Relaxed point defects in Zn3Zr5HfN9 (Cm)

Each is one defect in a periodic cell, named by the atoms that it adds and removes. Nearby atoms may have rearranged, and its site needn't be the most stable one. Unless it was free, the lattice is the bulk crystal's, which may come from another functional.

One Zn vacancy (Hf3N27Zn8Zr15), relaxed in r2SCAN:
53
Lattice="0.9355 -4.8718 8.0096 -0.9355 -4.8718 -8.0096 8.4389 4.8718 -0.0032" pbc="T T T"
N -0.019 -3.268 -5.596
N 2.743 -1.582 -5.635
N 5.695 0.026 -5.636
Zr 1.966 -3.184 -4.272
Zr 4.634 -1.639 -4.342
Hf 7.485 0.006 -4.312
N 3.808 -3.373 -3.094
N 0.851 -1.604 -3.129
N 3.771 0.107 -3.107
N 6.581 1.617 -3.09
N 0.919 -4.878 -3.038
N 6.608 -1.604 -3.028
Zn 0.014 -6.494 -1.959
Zn 2.84 -4.801 -1.956
Zn 0.08 -3.199 -1.98
Zn 5.532 -3.217 -1.977
Zn 5.528 -0.04 -1.988
N 2.802 -4.867 -0.057
N 0.006 -3.236 -0.069
N 5.623 -3.248 -0.072
N 5.62 0.005 -0.085
N 0.003 -6.495 -0.05
N 2.792 -1.623 0.039
Zr 7.484 -3.261 0.893
Zr 1.894 -3.236 0.91
Zr 4.659 -1.613 0.866
Zr 1.891 -0.011 0.911
Zr 7.477 0.023 0.894
Zr 1.914 -6.495 0.97
Zr 4.695 -4.924 1.044
Zr 7.45 3.247 0.975
Zr 4.695 1.678 1.067
N 0.944 -4.865 2.414
N 3.72 -3.242 2.413
N 0.926 -1.602 2.443
N 6.56 -1.609 2.355
N 3.755 -0.034 2.406
N 6.604 1.578 2.364
Hf 2.874 -4.931 3.75
Zr 5.622 -3.273 3.653
Zr 2.835 -1.617 3.717
Zr 8.443 -1.622 3.675
Hf 5.627 0.016 3.653
Zr 8.4 1.629 3.694
N 4.701 -1.611 4.928
N 7.49 -0.011 4.921
N 1.885 -3.259 4.968
Zn 1.01 -4.911 6.033
Zn 6.546 -1.628 6.013
Zn 3.768 -3.33 6.059
N 0.937 -4.88 7.941
N 6.564 -1.62 7.907
N 3.735 -3.249 7.958
